Relaxed crystal structures

Mg2Pt3O8 (R-3m), relaxed in r2SCAN:
{"group": "R-3m", "cell": {"a": 6.165, "c": 14.004}, "sites": [["Pt", "9d", 0.5, 0, 0.5], ["Mg", "6c", 0, 0, 0.3877], ["O", "6c", 0, 0, 0.2378], ["O", "18h", 0.1586, 0.8414, 0.0937]]}

Mg2Pt3O8 (C2/m), relaxed in r2SCAN:
{"group": "C2/m", "cell": {"a": 9.634, "b": 6.03, "c": 5.297, "beta": 100.75}, "sites": [["Mg", "4i", 0.7024, 0, 0.5798], ["Pt", "2c", 0, 0, 0.5], ["Pt", "4g", 0, 0.2516, 0], ["O", "8j", 0.1224, 0.2275, 0.3574], ["O", "4i", 0.1046, 0, 0.8645], ["O", "4i", 0.6039, 0, 0.8726]]}

Zn2Pt3O8 (C2/m), relaxed in r2SCAN:
{"group": "C2/m", "cell": {"a": 9.559, "b": 6.022, "c": 5.318, "beta": 100.85}, "sites": [["Zn", "4i", 0.6944, 0, 0.5776], ["Pt", "2c", 0, 0, 0.5], ["Pt", "4g", 0, 0.2508, 0], ["O", "8j", 0.1224, 0.2273, 0.3569], ["O", "4i", 0.1049, 0, 0.8642], ["O", "4i", 0.6065, 0, 0.8775]]}

Mg2Pt3O8 (R3m), relaxed in r2SCAN:
{"group": "R3m", "cell": {"a": 6.162, "c": 14.486}, "sites": [["Pt", "9b", 0.4978, 0.5022, 0.5], ["Mg", "3a", 0, 0, -0.0004], ["Mg", "3a", 0, 0, 0.3883], ["O", "3a", 0, 0, 0.2367], ["O", "3a", 0, 0, 0.7658], ["O", "9b", 0.1524, 0.8476, 0.0879], ["O", "9b", 0.8521, 0.1479, 0.9082]]}

Zn2Pt3O8 (R3m), relaxed in r2SCAN:
{"group": "R3m", "cell": {"a": 6.151, "c": 14.77}, "sites": [["Pt", "9b", 0.4979, 0.5021, 0.5], ["Zn", "3a", 0, 0, -0.0023], ["Zn", "3a", 0, 0, 0.4006], ["O", "3a", 0, 0, 0.2348], ["O", "3a", 0, 0, 0.7666], ["O", "9b", 0.1528, 0.8472, 0.0893], ["O", "9b", 0.851, 0.149, 0.906]]}
